Relaxed structures from a DFT study of these cases:
- Ga in place of one Ir atom in the top plane of the Ir(111) surface
- Ga in place of one Ir atom 2.2 Å below the Ir(111) surface
- Ga in place of one Ir atom 4.4 Å below the Ir(111) surface

They can include metastable forms, forms that only their symmetry keeps from distorting, and reference structures, such as a clean host or a free molecule. Many lattices were held, and may come from another functional. Learned potentials proposed many of the starting structures, and made any amorphous part.

A slab (1 Ga and 53 Ir atoms), relaxed in rev-vdW-DF2 with the first 18 atoms held:
54
Lattice="8.1915 0 0 -4.0958 7.0941 0 0 0 24.6" pbc="T T F"
Ir 1.365 0.788 5.5
Ir 4.096 0.788 5.5
Ir 6.826 0.788 5.5
Ir 0 3.153 5.5
Ir 2.731 3.153 5.5
Ir 5.461 3.153 5.5
Ir -1.365 5.518 5.5
Ir 1.365 5.518 5.5
Ir 4.096 5.518 5.5
Ir 0 0 7.73
Ir 2.731 0 7.73
Ir 5.461 0 7.73
Ir -1.365 2.365 7.73
Ir 1.365 2.365 7.73
Ir 4.096 2.365 7.73
Ir -2.73 4.729 7.73
Ir 0 4.729 7.73
Ir 2.73 4.729 7.73
Ir 0.002 1.574 9.934
Ir 2.731 1.576 9.944
Ir 5.459 1.574 9.934
Ir 1.369 3.941 9.934
Ir 4.092 3.941 9.934
Ir -2.732 6.309 9.934
Ir 0.002 6.309 9.934
Ir 2.73 6.306 9.937
Ir -1.366 3.941 9.961
Ir 1.361 0.786 12.174
Ir 4.101 0.785 12.174
Ir 6.826 0.793 12.169
Ir 0.001 3.152 12.162
Ir 2.731 3.158 12.174
Ir 5.46 3.152 12.162
Ir -1.365 5.519 12.162
Ir 1.361 5.515 12.169
Ir 4.099 5.516 12.169
Ir 0.006 0.004 14.394
Ir 2.731 0.018 14.389
Ir 5.456 0.004 14.394
Ir -1.365 2.378 14.373
Ir 1.381 2.356 14.389
Ir 4.08 2.356 14.388
Ir -2.72 4.723 14.373
Ir -0.011 4.723 14.373
Ir 2.731 4.723 14.394
Ir -0.031 1.57 16.566
Ir 5.494 1.57 16.566
Ir -1.366 3.941 16.564
Ir 1.355 3.972 16.566
Ir 4.107 3.972 16.566
Ir -2.752 6.281 16.566
Ir 0.022 6.281 16.566
Ir 2.731 6.306 16.598
Ga 2.731 1.576 16.797

A slab (1 Ga and 53 Ir atoms), relaxed in rev-vdW-DF2 with the first 18 atoms held:
54
Lattice="8.1915 0 0 -4.0958 7.0941 0 0 0 24.6" pbc="T T F"
Ir 1.365 0.788 5.5
Ir 4.096 0.788 5.5
Ir 6.826 0.788 5.5
Ir 0 3.153 5.5
Ir 2.731 3.153 5.5
Ir 5.461 3.153 5.5
Ir -1.365 5.518 5.5
Ir 1.365 5.518 5.5
Ir 4.096 5.518 5.5
Ir 0 0 7.73
Ir 2.731 0 7.73
Ir 5.461 0 7.73
Ir -1.365 2.365 7.73
Ir 1.365 2.365 7.73
Ir 4.096 2.365 7.73
Ir -2.73 4.729 7.73
Ir 0 4.729 7.73
Ir 2.73 4.729 7.73
Ir -0.001 1.576 9.933
Ir 2.732 1.576 9.933
Ir 5.461 1.575 9.938
Ir -1.365 3.941 9.939
Ir 1.365 3.942 9.933
Ir 4.096 3.941 9.939
Ir -2.73 6.306 9.939
Ir 0.002 6.307 9.938
Ir 2.729 6.307 9.938
Ir 1.366 0.788 12.171
Ir 4.091 0.791 12.164
Ir 6.832 0.792 12.164
Ir 5.461 3.146 12.172
Ir 0 3.154 12.171
Ir 2.731 3.153 12.171
Ir -1.359 5.522 12.172
Ir 1.365 5.512 12.164
Ir 4.09 5.522 12.173
Ir 2.738 0.002 14.389
Ga 5.461 0.001 14.382
Ir 8.186 0.002 14.389
Ir 1.365 2.365 14.369
Ir 4.098 2.359 14.389
Ir 6.825 2.358 14.389
Ir -2.731 4.73 14.394
Ir 0.005 4.735 14.389
Ir 2.726 4.735 14.389
Ir -0.007 1.574 16.557
Ir 2.737 1.574 16.557
Ir 5.461 1.556 16.561
Ir -1.363 3.94 16.556
Ir 1.365 3.949 16.557
Ir 4.093 3.942 16.556
Ir -2.731 6.31 16.556
Ir 0.017 6.317 16.561
Ir 2.71 6.318 16.56

A slab (1 Ga and 53 Ir atoms), relaxed in rev-vdW-DF2 with the first 18 atoms held:
54
Lattice="8.1915 0 0 -4.0958 7.0941 0 0 0 24.6" pbc="T T F"
Ir 1.365 0.788 5.5
Ir 4.096 0.788 5.5
Ir 6.826 0.788 5.5
Ir 0 3.153 5.5
Ir 2.731 3.153 5.5
Ir 5.461 3.153 5.5
Ir -1.365 5.518 5.5
Ir 1.365 5.518 5.5
Ir 4.096 5.518 5.5
Ir 0 0 7.73
Ir 2.731 0 7.73
Ir 5.461 0 7.73
Ir -1.365 2.365 7.73
Ir 1.365 2.365 7.73
Ir 4.096 2.365 7.73
Ir -2.73 4.729 7.73
Ir 0 4.729 7.73
Ir 2.73 4.729 7.73
Ir -0.003 1.574 9.941
Ir 2.73 1.571 9.945
Ir 5.464 1.575 9.942
Ir -1.366 3.937 9.93
Ir 1.36 3.944 9.945
Ir 4.1 3.944 9.946
Ir -2.734 6.308 9.93
Ir 0.003 6.308 9.93
Ir 2.73 6.309 9.942
Ir 1.365 0.791 12.174
Ir 4.094 0.79 12.174
Ir 6.826 0.787 12.176
Ir 0.002 3.151 12.174
Ir 2.73 3.152 12.167
Ir 5.457 3.151 12.174
Ga -1.366 5.517 12.163
Ir 1.367 5.515 12.174
Ir 4.093 5.515 12.174
Ir -1.366 2.369 14.382
Ir 1.369 2.366 14.387
Ir 4.091 2.366 14.387
Ir -2.726 4.732 14.411
Ir -0.006 4.731 14.411
Ir 2.73 4.723 14.387
Ir -4.091 7.09 14.382
Ir -1.366 7.086 14.411
Ir 1.359 7.09 14.382
Ir -0.001 1.576 16.563
Ir 2.729 1.595 16.583
Ir 5.459 1.576 16.563
Ir -1.367 3.939 16.584
Ir 1.381 3.931 16.582
Ir 4.078 3.931 16.583
Ir -2.733 6.306 16.585
Ir 0 6.306 16.584
Ir 2.729 6.304 16.563
